Relaxed point defects in Li2Mg3Ge2Se8 (P21/m)

Each is one defect in a periodic cell, named by the atoms that it adds and removes. Nearby atoms may have rearranged, and its site needn't be the most stable one. Unless it was free, the lattice is the bulk crystal's, which may come from another functional.

One Se vacancy (Ge8Li8Mg12Se31, charge +2), loosely relaxed in r2SCAN:
59
Lattice="-0.0181 7.8509 -6.3641 -0.0181 -7.8509 -6.3641 -13.6592 0 -0.1108" pbc="T T T"
Se -11.192 0.146 -11.242
Se -4.548 0.125 -11.159
Se -7.764 1.965 -11.174
Se -8.086 -1.976 -10.96
Ge -12.541 1.961 -10.908
Mg -6.825 -0.006 -9.591
Mg -3.227 1.967 -9.646
Mg -6.824 3.936 -9.591
Mg -6.767 -3.883 -9.521
Mg -10.417 -2.131 -9.461
Ge -1.176 -1.902 -9.022
Se -5.614 1.964 -8.157
Se -12.69 -1.668 -8.142
Se -12.692 5.592 -8.145
Se -9.044 -3.811 -7.967
Se -2.364 -3.736 -8.034
Se -9.114 -0.113 -8.007
Se -2.437 -0.124 -8.035
Se -9.114 4.041 -8.007
Se -2.436 4.049 -8.032
Se -12.362 -5.89 -7.935
Se -5.851 -1.928 -7.948
Se -5.852 5.857 -7.947
Li -1.153 -5.889 -7.605
Ge -7.992 -1.929 -6.931
Ge -7.994 5.858 -6.932
Li -0.023 -3.802 -6.683
Mg -9.829 -5.887 -6.47
Mg -3.641 -1.989 -6.381
Li -2.869 1.944 -6.393
Mg -3.642 5.915 -6.378
Li -0.421 0.063 -6.318
Mg -9.725 1.964 -6.319
Li -0.425 3.861 -6.317
Ge -5.607 -5.885 -5.835
Ge -5.707 1.967 -5.83
Li -12.411 5.832 -5.557
Li -12.415 -1.906 -5.55
Se -1.057 -5.891 -4.961
Se -1.208 -2.032 -4.982
Se -1.205 5.954 -4.982
Se -11.176 -4.071 -4.879
Se -11.22 0.178 -4.9
Se -11.22 3.747 -4.898
Se -4.53 -4.045 -4.794
Se -4.492 0.154 -4.843
Se -4.495 3.777 -4.839
Se -7.749 1.965 -4.688
Se -0.952 1.962 -4.666
Se -8.068 -1.946 -4.595
Ge -12.412 1.962 -3.899
Mg -6.749 -0.038 -3.158
Mg -3.265 1.965 -3.23
Mg -10.398 -1.792 -3.097
Ge -1.162 -2.023 -2.658
Se -5.543 1.964 -1.811
Se -2.349 -0.189 -1.669
Se -9.026 -0.111 -1.604
Li -0.01 -0.126 -0.321

One Se vacancy (Ge8Li8Mg12Se31, charge -2), loosely relaxed in r2SCAN:
59
Lattice="-0.0181 7.8509 -6.3641 -0.0181 -7.8509 -6.3641 -13.6592 0 -0.1108" pbc="T T T"
Li -0.102 0.051 -12.41
Se -11.364 0.028 -11.453
Se -4.692 0.115 -11.196
Se -1.189 1.823 -11.101
Se -8.095 -1.936 -10.926
Mg -3.357 1.983 -9.82
Mg -10.445 -1.791 -9.601
Mg -6.931 0.054 -9.605
Ge -11.791 1.657 -9.647
Mg -6.902 3.937 -9.542
Mg -6.874 -3.852 -9.428
Ge -1.196 -1.941 -8.979
Li -0.665 1.922 -8.745
Se -9.701 0.695 -8.512
Se -12.706 -1.659 -8.154
Se -5.654 1.984 -8.199
Se -2.444 -3.747 -8.058
Se -12.674 5.427 -8.149
Se -9.174 -3.642 -8.03
Se -5.911 -1.853 -8.01
Se -2.378 -0.099 -8.02
Se -2.383 3.953 -8.009
Se -12.553 -5.959 -7.874
Se -9.08 4.13 -7.854
Se -5.85 5.914 -7.918
Li -1.395 -5.854 -7.169
Ge -8.192 -1.578 -6.916
Ge -8.006 6.015 -6.903
Mg -10.081 -5.786 -6.534
Mg -3.739 -1.942 -6.489
Mg -3.64 5.889 -6.374
Li -0.455 -0.098 -6.28
Mg -9.848 1.967 -6.278
Li -0.463 3.809 -6.256
Ge -5.695 -5.847 -5.878
Ge -5.638 1.992 -5.859
Li -13.5 -4.272 -5.807
Li -12.312 -2.007 -5.622
Li -12.435 5.739 -5.649
Se -1.185 -2.146 -4.972
Se -1.243 5.848 -4.96
Se -7.826 -5.86 -4.883
Se -11.304 3.672 -4.858
Se -11.153 -4.176 -4.759
Se -4.642 -3.982 -4.836
Se -11.233 0.114 -4.817
Se -4.526 0.144 -4.839
Se -0.961 1.845 -4.792
Se -7.738 1.975 -4.759
Se -4.572 3.83 -4.806
Se -7.991 -2.007 -4.489
Ge -12.513 1.897 -3.833
Mg -3.193 1.982 -3.355
Mg -10.306 -2.009 -3.191
Mg -6.808 -0.049 -3.222
Ge -1.131 -2.092 -2.632
Se -5.541 1.983 -1.852
Se -2.34 -0.246 -1.687
Se -9.058 -0.032 -1.649

One Se vacancy (Ge8Li8Mg12Se31, charge +1, atomic moments summing to 0.6 μB), relaxed in r2SCAN:
59
Lattice="-0.0181 7.8509 -6.3641 -0.0181 -7.8509 -6.3641 -13.6592 0 -0.1108" pbc="T T T"
Se -11.269 0.125 -11.283
Se -4.564 0.127 -11.18
Se -8.053 -1.986 -10.98
Ge -12.544 1.963 -10.348
Mg -3.112 1.964 -9.776
Mg -10.411 -1.927 -9.559
Mg -6.814 0.011 -9.608
Mg -6.798 -3.892 -9.526
Ge -1.164 -1.931 -9.012
Se -5.565 1.964 -8.169
Se -12.689 -1.709 -8.132
Se -2.442 -0.138 -8.067
Se -2.442 4.064 -8.066
Se -12.689 5.634 -8.133
Se -12.373 -5.889 -7.952
Se -9.106 -3.764 -8.011
Se -2.353 -3.755 -8.016
Se -5.86 -1.934 -7.969
Se -9.076 -0.068 -8.013
Se -9.076 3.995 -8.013
Se -5.86 5.862 -7.97
Li -1.143 -5.888 -7.534
Ge -8.007 -1.938 -6.954
Ge -8.007 5.865 -6.954
Li -13.609 -3.904 -6.55
Mg -9.959 -5.888 -6.469
Mg -3.644 -1.986 -6.396
Li -0.423 0.064 -6.373
Li -2.866 1.957 -6.447
Li -0.425 3.861 -6.373
Mg -3.644 5.912 -6.396
Mg -9.754 1.963 -6.312
Ge -5.633 -5.888 -5.856
Ge -5.702 1.965 -5.843
Li -12.425 -1.875 -5.557
Li -12.423 5.799 -5.56
Se -1.219 -2 -4.978
Se -1.218 5.926 -4.978
Se -0.981 -5.888 -4.947
Se -11.251 -4.051 -4.919
Se -11.209 0.18 -4.909
Se -4.488 0.155 -4.85
Se -11.208 3.746 -4.908
Se -7.778 -5.887 -4.847
Se -4.546 -4.05 -4.817
Se -4.489 3.774 -4.848
Se -7.752 1.964 -4.703
Se -0.943 1.963 -4.707
Se -8.035 -1.937 -4.616
Ge -12.404 1.963 -3.906
Mg -6.796 -3.934 -3.245
Mg -10.393 -1.997 -3.195
Mg -6.78 -0.031 -3.162
Mg -3.232 1.964 -3.238
Ge -1.147 -1.994 -2.648
Se -5.554 1.964 -1.832
Se -2.335 -0.171 -1.651
Se -9.088 -0.16 -1.647
Li -13.593 -0.023 -0.186

One Li vacancy (Ge8Li7Mg12Se32, charge -1), relaxed in r2SCAN:
59
Lattice="-0.0181 7.8509 -6.3641 -0.0181 -7.8509 -6.3641 -13.6592 0 -0.1108" pbc="T T T"
Li -1.43 0.437 -12.225
Se -11.244 0.138 -11.16
Se -4.552 0.161 -11.174
Se -8.133 -1.968 -10.993
Ge -12.409 1.971 -10.187
Mg -10.589 -2 -9.569
Mg -6.885 -0.005 -9.61
Mg -3.282 2.02 -9.594
Ge -1.235 -1.879 -8.998
Se -12.779 5.486 -8.334
Se -5.659 1.962 -8.207
Se -2.509 -3.666 -8.077
Se -12.776 -2.092 -8.065
Se -9.112 -3.799 -8.029
Se -5.881 -1.952 -8.005
Se -9.14 -0.16 -8.026
Se -2.366 -0.025 -7.971
Se -9.122 4.034 -8.013
Se -2.573 4.129 -7.992
Se -5.909 5.904 -7.968
Se -12.475 -6.014 -7.876
Se -12.333 1.838 -7.866
Li -1.086 2.203 -7.419
Ge -8.02 -1.967 -6.98
Ge -8.049 5.871 -6.964
Li -0.367 -4.206 -6.792
Mg -10.024 -5.897 -6.49
Mg -3.676 -1.898 -6.404
Li -0.025 -0.002 -6.362
Mg -10.022 1.898 -6.44
Mg -3.671 5.895 -6.352
Li -13.328 4.185 -6.081
Ge -5.648 -5.867 -5.879
Ge -5.675 1.973 -5.863
Li -12.616 -2.211 -5.422
Se -1.37 -1.842 -4.976
Se -1.221 6.004 -4.969
Se -7.788 -5.902 -4.873
Se -11.123 -4.131 -4.85
Se -11.337 0.023 -4.874
Se -4.574 -4.03 -4.829
Se -4.561 0.163 -4.817
Se -7.814 1.954 -4.839
Se -0.922 2.091 -4.779
Se -11.189 3.667 -4.774
Se -4.587 3.806 -4.81
Se -8.04 -1.957 -4.636
Se -0.919 -5.48 -4.518
Ge -12.46 1.882 -3.848
Mg -3.112 2.001 -3.276
Mg -6.839 -3.923 -3.239
Mg -10.416 -2.015 -3.25
Mg -6.813 0.008 -3.229
Mg -6.841 3.928 -3.239
Ge -1.291 -1.972 -2.657
Se -5.567 1.972 -1.85
Se -9.145 -0.157 -1.669
Se -2.448 -0.138 -1.679
Li -12.284 -0.443 -0.595

One Mg vacancy (Ge8Li8Mg11Se32, charge -2), relaxed in r2SCAN:
59
Lattice="-0.0181 7.8509 -6.3641 -0.0181 -7.8509 -6.3641 -13.6592 0 -0.1108" pbc="T T T"
Li -13.656 -0.015 -12.655
Se -11.263 0.119 -11.171
Se -4.56 0.101 -11.152
Se -7.78 1.96 -11.17
Se -0.944 1.96 -11.057
Se -8.056 -1.961 -10.95
Ge -12.481 1.961 -10.179
Mg -6.806 -3.929 -9.564
Mg -6.767 0.012 -9.562
Li -3.105 1.954 -9.554
Mg -6.764 3.913 -9.564
Mg -10.444 -1.953 -9.472
Ge -1.202 -1.996 -8.929
Se -5.533 1.964 -8.161
Se -12.695 -1.975 -8.06
Se -9.074 -3.799 -7.965
Se -2.447 -0.243 -7.997
Se -9.065 -0.129 -7.978
Se -9.063 4.055 -7.98
Se -2.451 4.168 -7.999
Se -5.834 5.889 -7.95
Se -2.382 -3.844 -7.948
Se -5.831 -1.965 -7.95
Se -12.393 1.962 -7.858
Se -12.391 -5.889 -7.827
Li -1.155 -5.891 -7.294
Ge -7.965 -1.968 -6.929
Ge -7.967 5.894 -6.928
Li -0.377 0.262 -6.594
Li -0.388 3.652 -6.598
Mg -10.023 1.964 -6.452
Mg -10.001 -5.889 -6.398
Li -13.638 -3.916 -6.292
Mg -3.59 -1.998 -6.336
Mg -3.59 5.923 -6.336
Ge -5.588 -5.887 -5.806
Ge -5.637 1.96 -5.845
Li -12.412 -1.769 -5.551
Li -12.413 5.688 -5.55
Se -1.18 -1.892 -4.907
Se -1.181 5.814 -4.907
Se -11.246 -4.047 -4.807
Se -4.538 -4.027 -4.788
Se -4.542 0.124 -4.779
Se -7.775 1.963 -4.813
Se -4.544 3.798 -4.782
Se -11.138 0.182 -4.733
Se -0.909 1.96 -4.675
Se -11.137 3.74 -4.73
Se -8.039 -1.964 -4.587
Ge -12.444 1.961 -3.796
Mg -3.181 1.962 -3.268
Mg -6.79 0.003 -3.202
Mg -10.428 -1.972 -3.108
Ge -1.185 -1.932 -2.566
Se -5.565 1.961 -1.8
Se -12.679 -1.952 -1.696
Se -9.056 -0.127 -1.603
Se -2.365 -0.083 -1.584

One Ge vacancy (Ge7Li8Mg12Se32, charge -4), loosely relaxed in r2SCAN:
59
Lattice="-0.0181 7.8509 -6.3641 -0.0181 -7.8509 -6.3641 -13.6592 0 -0.1108" pbc="T T T"
Li -13.639 0.067 -12.384
Se -11.33 -0.062 -11.27
Se -4.678 0.106 -11.122
Se -7.904 1.961 -11.138
Se -1.127 1.966 -11.132
Se -8.078 -1.986 -10.923
Li -12.513 1.968 -10.171
Mg -3.119 1.962 -9.669
Mg -6.893 -3.942 -9.537
Mg -10.561 -1.81 -9.544
Mg -6.921 -0.007 -9.526
Mg -6.921 3.93 -9.526
Ge -1.261 -1.968 -8.973
Se -5.62 1.962 -8.169
Se -12.805 -2.059 -8.081
Se -9.125 -3.814 -7.985
Se -2.533 -3.774 -8.017
Se -2.475 -0.168 -7.991
Se -2.475 4.095 -7.993
Se -5.897 -1.967 -7.925
Se -9.145 -0.146 -7.919
Se -9.145 4.067 -7.919
Se -5.898 5.89 -7.924
Se -12.595 -5.893 -7.784
Se -12.322 1.952 -7.803
Li -1.395 -5.888 -7.159
Ge -8.054 -2.006 -6.909
Ge -8.056 5.927 -6.908
Li -0.265 0.38 -6.689
Li -0.257 3.54 -6.706
Mg -10.284 1.961 -6.404
Mg -10.307 -5.89 -6.265
Mg -3.63 -1.975 -6.348
Mg -3.631 5.899 -6.349
Li -13.617 -3.99 -6.029
Ge -5.735 -5.889 -5.785
Ge -5.712 1.961 -5.831
Li -12.393 -1.735 -5.623
Li -12.402 5.662 -5.616
Se -11.31 -3.864 -4.907
Se -1.253 -1.887 -4.945
Se -1.257 5.816 -4.943
Se -4.661 -4.033 -4.757
Se -4.599 0.135 -4.781
Se -7.841 1.962 -4.814
Se -4.599 3.787 -4.783
Se -0.971 1.968 -4.68
Se -8.06 -1.943 -4.56
Se -11.183 0.18 -4.609
Se -11.183 3.744 -4.611
Ge -12.521 1.962 -3.742
Mg -3.186 1.962 -3.299
Mg -10.542 -2.116 -3.179
Mg -6.875 0.013 -3.173
Ge -1.241 -1.956 -2.61
Se -5.618 1.961 -1.774
Se -12.785 -1.882 -1.714
Se -2.513 -0.151 -1.653
Se -9.108 -0.114 -1.62

One Ge vacancy (Ge7Li8Mg12Se32, charge -3, atomic moments summing to 0.6 μB), relaxed in r2SCAN:
59
Lattice="-0.0181 7.8509 -6.3641 -0.0181 -7.8509 -6.3641 -13.6592 0 -0.1108" pbc="T T T"
Li -13.692 0.105 -12.271
Se -11.309 -0.038 -11.328
Se -7.893 1.961 -11.157
Se -4.674 0.102 -11.128
Se -1.14 1.968 -11.053
Se -8.072 -1.987 -10.949
Li -12.467 1.965 -10.236
Mg -10.501 -1.807 -9.616
Mg -3.176 1.962 -9.648
Mg -6.873 -3.935 -9.545
Mg -6.913 -0.006 -9.545
Mg -6.912 3.927 -9.545
Ge -1.252 -1.893 -8.965
Se -5.638 1.96 -8.165
Se -12.766 -1.55 -8.136
Se -12.766 5.464 -8.14
Se -9.125 -3.808 -8.024
Se -2.427 -3.749 -7.979
Se -2.537 -0.152 -7.981
Se -2.539 4.076 -7.98
Se -5.9 -1.964 -7.935
Se -9.141 -0.13 -7.935
Se -9.14 4.052 -7.935
Se -5.9 5.886 -7.934
Se -12.592 -5.89 -7.783
Se -12.31 1.963 -7.813
Li -1.385 -5.889 -7.099
Ge -8.059 -2.007 -6.932
Ge -8.059 5.93 -6.931
Li -0.42 0.38 -6.554
Li -0.423 3.546 -6.552
Mg -10.169 1.963 -6.351
Mg -10.253 -5.889 -6.326
Mg -3.647 -1.983 -6.345
Mg -3.647 5.906 -6.344
Li -13.669 -4.027 -5.924
Ge -5.722 -5.89 -5.792
Ge -5.693 1.961 -5.825
Li -12.402 -1.78 -5.659
Li -12.399 5.707 -5.666
Se -11.288 -3.887 -4.967
Se -1.251 -1.899 -4.935
Se -1.25 5.825 -4.935
Se -4.657 -4.031 -4.764
Se -4.59 0.13 -4.771
Se -7.825 1.961 -4.803
Se -4.59 3.791 -4.771
Se -8.053 -1.942 -4.586
Se -11.246 0.174 -4.648
Se -1.01 1.962 -4.644
Se -11.247 3.751 -4.649
Ge -12.546 1.962 -3.735
Mg -10.481 -2.121 -3.253
Mg -6.855 0.006 -3.181
Mg -3.21 1.96 -3.242
Ge -1.235 -2.035 -2.602
Se -5.589 1.96 -1.781
Se -9.107 -0.121 -1.659
Se -2.407 -0.179 -1.613

One interstitial Se atom (Ge8Li8Mg12Se33, charge -2), loosely relaxed in r2SCAN:
61
Lattice="-0.0181 7.8509 -6.3641 -0.0181 -7.8509 -6.3641 -13.6592 0 -0.1108" pbc="T T T"
Li -0.695 -0.22 -12.389
Se -4.508 0.101 -11.23
Se -8.025 -1.914 -11.089
Se -11.225 0 -11.13
Se -0.884 1.889 -11.065
Ge -12.303 1.929 -10.247
Mg -6.822 0.073 -9.693
Mg -3.201 2.082 -9.675
Mg -10.39 -1.899 -9.558
Ge -1.315 -1.965 -8.861
Se -5.645 2.058 -8.293
Se -5.93 -1.949 -8.14
Se -12.797 -1.673 -8.117
Se -2.608 -0.141 -8.076
Se -9.079 -0.048 -8.073
Se -9.134 4.115 -8.119
Se -9.154 -3.736 -8.042
Se -12.313 -5.771 -7.888
Se -2.447 -3.846 -7.903
Se -12.37 2.056 -7.925
Se -2.251 4.002 -7.918
Se -12.75 6.239 -7.441
Li -1.051 -5.856 -7.33
Li -1.102 1.671 -7.192
Ge -7.959 5.884 -7.065
Ge -8.025 -1.896 -7.025
Li -11.676 -3.557 -6.948
Li -13.513 3.982 -6.576
Mg -10 -6.251 -6.519
Mg -3.911 -1.957 -6.53
Mg -10.071 2.096 -6.528
Mg -3.648 5.87 -6.484
Ge -5.629 -5.97 -5.943
Ge -5.749 2.105 -5.934
Li -1.006 -3.575 -5.679
Li -13.538 -0.622 -5.586
Se -7.793 -5.919 -4.999
Se -4.603 -4.083 -4.955
Se -4.641 0.247 -5.016
Li -12.718 5.952 -4.95
Se -7.902 2.062 -4.931
Se -11.282 3.94 -4.852
Se -4.582 3.881 -4.869
Se -10.678 -4.472 -4.815
Se -11.072 0.333 -4.793
Se -1.448 5.597 -4.794
Se -8.105 -1.914 -4.711
Se -2.242 -1.727 -4.711
Se -0.866 1.789 -4.647
Se -12.91 -2.669 -4.186
Ge -12.34 2.063 -3.858
Mg -6.86 -3.906 -3.402
Mg -6.792 0.034 -3.404
Mg -3.212 1.906 -3.329
Mg -6.856 3.937 -3.339
Mg -10.861 -1.788 -2.887
Ge -0.981 -1.99 -2.587
Se -5.603 1.962 -1.937
Se -5.816 -1.953 -1.76
Se -9.007 -0.129 -1.788
Se -2.347 -0.099 -1.565

One interstitial Se atom (Ge8Li8Mg12Se33, charge -1, atomic moments summing to 0.7 μB), loosely relaxed in r2SCAN:
61
Lattice="-0.0181 7.8509 -6.3641 -0.0181 -7.8509 -6.3641 -13.6592 0 -0.1108" pbc="T T T"
Se -11.268 0.063 -11.272
Se -4.59 0.156 -11.181
Se -7.968 -1.942 -11.019
Se -0.954 1.726 -11.01
Ge -12.448 1.8 -10.123
Mg -10.298 -1.944 -9.72
Mg -6.83 0.046 -9.595
Mg -3.241 1.986 -9.578
Ge -1.38 -1.959 -9.031
Se -12.767 -1.805 -8.589
Se -5.635 1.988 -8.192
Se -2.648 -0.17 -8.112
Se -9.149 -0.104 -8.059
Se -9.213 -3.774 -7.999
Se -5.963 -1.964 -7.992
Se -2.37 3.968 -7.958
Se -9.089 4.07 -8.042
Se -2.495 -3.744 -7.884
Se -12.304 -5.915 -7.848
Se -12.486 1.861 -7.783
Se -12.6 5.937 -7.784
Li -1.033 -5.659 -7.22
Li -11.972 -3.588 -7.085
Ge -8.097 -1.934 -6.966
Ge -7.979 5.877 -6.999
Li -1.295 1.607 -6.938
Mg -9.94 -6.046 -6.466
Mg -10.037 2.028 -6.493
Li -0.037 3.959 -6.51
Mg -3.655 5.866 -6.46
Mg -3.806 -1.861 -6.436
Li -12.837 -0.511 -6.405
Li -0.046 7.79 -6.365
Ge -5.631 -5.891 -5.884
Ge -5.668 2.019 -5.846
Li -1.697 -3.791 -5.27
Se -1.503 -1.245 -5.061
Se -13.123 -2.749 -5.034
Se -1.452 5.886 -4.979
Se -7.77 -5.853 -4.864
Se -7.819 1.995 -4.864
Se -11.21 3.854 -4.898
Li -12.684 5.858 -4.931
Se -4.543 -4.02 -4.825
Se -4.616 0.152 -4.805
Se -4.535 3.803 -4.792
Se -11.102 0.305 -4.736
Se -10.972 -4.355 -4.594
Se -8.164 -1.95 -4.637
Se -0.907 2.314 -4.52
Ge -12.377 2.068 -3.824
Mg -6.867 0.01 -3.267
Mg -6.844 -3.902 -3.244
Mg -10.706 -1.924 -3.188
Mg -3.183 1.884 -3.18
Mg -6.827 3.917 -3.249
Ge -1.075 -1.864 -2.552
Se -5.623 1.975 -1.857
Se -5.826 -1.954 -1.681
Se -9.055 -0.15 -1.677
Se -2.345 0.014 -1.447

One interstitial Li atom (Ge8Li9Mg12Se32, charge +1), relaxed in r2SCAN:
61
Lattice="-0.0181 7.8509 -6.3641 -0.0181 -7.8509 -6.3641 -13.6592 0 -0.1108" pbc="T T T"
Li -2.18 0.106 -11.701
Se -4.628 0.1 -11.204
Se -11.29 0.163 -11.206
Se -7.827 1.931 -11.218
Se -8.117 -1.974 -11
Ge -12.518 1.967 -10.229
Mg -6.895 -0.018 -9.576
Mg -3.328 2.087 -9.625
Mg -10.448 -2.016 -9.499
Ge -1.173 -1.965 -8.932
Se -5.638 1.954 -8.216
Se -12.697 -1.909 -8.051
Se -9.104 -3.826 -8.018
Se -2.429 -3.76 -7.981
Se -5.889 -1.972 -8
Se -2.454 -0.15 -8.045
Se -9.136 -0.148 -8.023
Se -9.136 4.029 -8.029
Se -2.419 4.088 -7.981
Se -12.411 -5.743 -7.937
Se -12.494 1.955 -7.903
Li -1.196 -5.876 -7.497
Li -1.299 1.944 -7.317
Ge -8.025 -1.979 -6.976
Ge -8.058 5.871 -6.972
Mg -9.993 -5.887 -6.467
Mg -10.029 1.942 -6.495
Li -13.591 3.899 -6.524
Mg -3.833 5.758 -6.455
Li -0.044 -3.849 -6.435
Mg -3.69 -1.94 -6.384
Li -13.644 0.022 -6.43
Ge -5.689 -5.881 -5.9
Ge -5.7 1.946 -5.876
Li -12.418 5.881 -5.462
Li -12.454 -1.969 -5.413
Se -1.249 -1.896 -4.911
Se -7.835 1.95 -4.863
Se -11.255 3.77 -4.872
Se -1.196 5.808 -4.915
Se -1.007 -5.707 -4.763
Se -11.272 -4.093 -4.848
Se -4.607 -4.046 -4.844
Se -4.594 0.119 -4.827
Se -11.269 0.158 -4.84
Se -4.607 3.789 -4.827
Se -0.996 1.988 -4.735
Se -8.091 -1.976 -4.643
Ge -12.492 1.977 -3.9
Mg -6.878 -3.945 -3.255
Mg -6.876 -0.003 -3.258
Mg -3.276 1.968 -3.332
Mg -10.403 -1.977 -3.173
Mg -6.862 3.915 -3.248
Ge -1.168 -1.951 -2.588
Se -5.599 1.95 -1.865
Se -12.666 -1.982 -1.732
Se -5.913 -1.978 -1.666
Se -9.119 -0.132 -1.654
Se -2.431 -0.155 -1.591
Li -13.165 0.087 -0.336

One interstitial Mg atom (Ge8Li8Mg13Se32, charge +2), relaxed in r2SCAN:
61
Lattice="-0.0181 7.8509 -6.3641 -0.0181 -7.8509 -6.3641 -13.6592 0 -0.1108" pbc="T T T"
Mg -2.024 0.032 -11.742
Se -4.597 0.116 -11.211
Se -11.287 0.178 -11.221
Se -7.797 1.928 -11.187
Se -8.139 -1.944 -10.988
Ge -12.509 1.96 -10.222
Mg -6.922 -3.912 -9.595
Mg -10.497 -1.994 -9.536
Mg -6.925 0 -9.522
Mg -3.381 2.135 -9.548
Ge -1.224 -2.023 -8.838
Se -5.68 1.977 -8.189
Se -12.719 5.712 -8.134
Se -12.345 -5.627 -7.95
Se -9.134 -3.782 -8.021
Se -12.731 -1.907 -8.027
Se -5.91 -1.95 -7.988
Se -2.509 -0.181 -8.045
Se -9.175 -0.127 -8.023
Se -9.163 4.038 -8.025
Se -2.428 -3.839 -7.873
Se -12.501 1.896 -7.902
Se -2.436 4.07 -7.916
Li -1.051 -6.04 -7.606
Li -1.324 1.898 -7.271
Ge -8.053 -1.941 -6.979
Ge -8.111 5.877 -6.951
Mg -10.056 1.959 -6.489
Li -13.529 3.828 -6.504
Mg -3.983 5.686 -6.493
Mg -9.887 -5.755 -6.403
Li -0.145 -3.849 -6.444
Li -13.587 0.014 -6.396
Mg -3.741 -1.935 -6.35
Ge -5.673 -5.847 -5.895
Ge -5.742 1.953 -5.85
Li -12.64 6.042 -5.5
Li -12.507 -1.978 -5.35
Se -1.303 -1.9 -4.896
Se -11.327 3.856 -4.938
Se -11.287 -4.087 -4.849
Se -4.618 -4.021 -4.806
Se -11.289 0.188 -4.821
Se -4.603 0.154 -4.801
Se -7.882 1.972 -4.846
Se -4.674 3.81 -4.805
Se -1.345 5.582 -4.824
Se -1.04 -5.648 -4.696
Se -1.011 1.913 -4.687
Se -8.102 -1.96 -4.644
Ge -12.486 2.046 -3.91
Mg -6.902 0.029 -3.287
Mg -3.31 2.057 -3.306
Mg -6.902 -3.928 -3.242
Mg -10.386 -2.038 -3.229
Ge -1.213 -1.983 -2.581
Se -5.632 1.972 -1.853
Se -5.991 -1.932 -1.687
Se -2.503 -0.198 -1.582
Se -9.168 -0.106 -1.638
Li -11.696 -0.03 -1.08

One interstitial Mg atom (Ge8Li8Mg13Se32, charge +1, atomic moments summing to 0.6 μB), loosely relaxed in r2SCAN:
61
Lattice="-0.0181 7.8509 -6.3641 -0.0181 -7.8509 -6.3641 -13.6592 0 -0.1108" pbc="T T T"
Mg -2.085 0.035 -11.728
Se -11.26 0.149 -11.238
Se -4.633 0.069 -11.204
Se -7.815 1.931 -11.178
Se -8.128 -1.958 -10.991
Ge -12.538 1.952 -10.213
Mg -6.919 -3.916 -9.596
Mg -10.496 -1.977 -9.56
Mg -3.381 2.177 -9.573
Mg -6.922 -0.007 -9.539
Ge -1.216 -2.017 -8.846
Se -5.674 1.972 -8.196
Se -2.503 -0.17 -8.056
Se -12.678 5.711 -8.112
Se -9.139 -3.783 -8.027
Se -5.907 -1.951 -7.986
Se -12.715 -1.923 -8.035
Se -9.173 -0.124 -8.028
Se -9.151 4.025 -8.023
Se -12.36 -5.652 -7.936
Se -2.418 -3.838 -7.881
Se -2.426 4.049 -7.908
Se -12.49 1.893 -7.846
Li -1.077 -6.039 -7.545
Li -1.318 1.899 -7.26
Ge -8.056 -1.943 -6.983
Ge -8.103 5.876 -6.958
Mg -10.085 1.958 -6.485
Li -13.523 3.828 -6.497
Mg -3.96 5.678 -6.509
Mg -9.903 -5.752 -6.384
Li -0.135 -3.853 -6.432
Li -13.598 0.008 -6.393
Mg -3.705 -1.933 -6.348
Ge -5.677 -5.847 -5.89
Ge -5.735 1.957 -5.855
Li -12.636 6.06 -5.524
Li -12.478 -1.976 -5.384
Se -11.275 -4.064 -4.85
Se -1.28 -1.913 -4.942
Se -7.882 1.969 -4.857
Se -11.338 3.859 -4.921
Se -4.65 -3.978 -4.798
Se -11.284 0.182 -4.799
Se -4.589 0.157 -4.807
Se -4.666 3.812 -4.807
Se -1.333 5.597 -4.837
Se -1.127 -5.65 -4.743
Se -1.023 1.914 -4.673
Se -8.107 -1.947 -4.646
Ge -12.494 2.04 -3.9
Mg -6.909 -3.925 -3.255
Mg -6.885 0.032 -3.292
Mg -3.32 2.053 -3.273
Mg -10.394 -2.056 -3.216
Ge -1.198 -1.967 -2.591
Se -5.65 1.979 -1.87
Se -5.98 -1.937 -1.696
Se -2.526 -0.167 -1.56
Se -9.143 -0.097 -1.645
Li -11.666 -0.046 -1.068

One interstitial Ge atom (Ge9Li8Mg12Se32, charge +4), loosely relaxed in r2SCAN:
61
Lattice="-0.0181 7.8509 -6.3641 -0.0181 -7.8509 -6.3641 -13.6592 0 -0.1108" pbc="T T T"
Ge -2.081 0.114 -11.884
Se -4.444 0.151 -11.284
Se -11.263 0.163 -11.21
Se -7.719 1.89 -11.197
Se -8.135 -1.906 -10.988
Ge -12.456 1.919 -10.191
Mg -7.003 -3.893 -9.584
Mg -10.486 -1.985 -9.539
Mg -7.084 0.03 -9.397
Mg -3.426 2.178 -9.448
Ge -1.29 -1.893 -8.755
Se -5.73 1.985 -8.183
Se -12.664 5.691 -8.095
Se -9.179 -3.78 -8.004
Se -12.775 -1.915 -8.049
Se -5.961 -1.928 -7.988
Se -9.272 -0.142 -7.973
Se -9.189 4.047 -8.02
Se -12.349 -5.645 -7.911
Se -2.483 -3.748 -7.884
Se -2.563 -0.082 -7.948
Se -12.53 1.825 -7.887
Se -2.423 4.098 -7.875
Li -1.343 1.96 -7.173
Ge -8.099 -1.946 -6.962
Ge -8.143 5.894 -6.953
Li -13.347 3.804 -6.565
Mg -4.077 5.655 -6.57
Li -0.182 -3.917 -6.54
Mg -10.054 1.982 -6.482
Mg -9.855 -5.77 -6.393
Mg -3.848 -1.868 -6.327
Li -0.022 0.008 -6.213
Ge -5.623 -5.749 -5.922
Ge -5.79 1.975 -5.843
Li -12.497 -2.006 -5.429
Li -12.631 6.052 -5.449
Se -11.294 3.888 -4.928
Se -11.311 -4.115 -4.833
Se -4.588 -3.98 -4.771
Se -1.318 -1.925 -4.838
Se -11.346 0.206 -4.833
Se -4.593 0.227 -4.76
Se -7.916 1.974 -4.833
Se -4.792 3.905 -4.847
Se -1.427 5.784 -4.835
Se -1.109 -5.73 -4.704
Se -8.12 -1.971 -4.639
Se -1.018 2.176 -4.601
Ge -12.411 2.093 -3.876
Mg -3.456 2.292 -3.365
Mg -6.944 0.039 -3.303
Mg -6.938 -3.921 -3.241
Mg -10.379 -2.006 -3.235
Ge -1.123 -2.032 -2.541
Li -1.006 1.945 -1.945
Se -5.649 2.002 -1.862
Se -6.033 -1.902 -1.726
Se -9.182 -0.08 -1.64
Se -2.424 -0.146 -1.54
Li -11.681 -0.037 -1.057
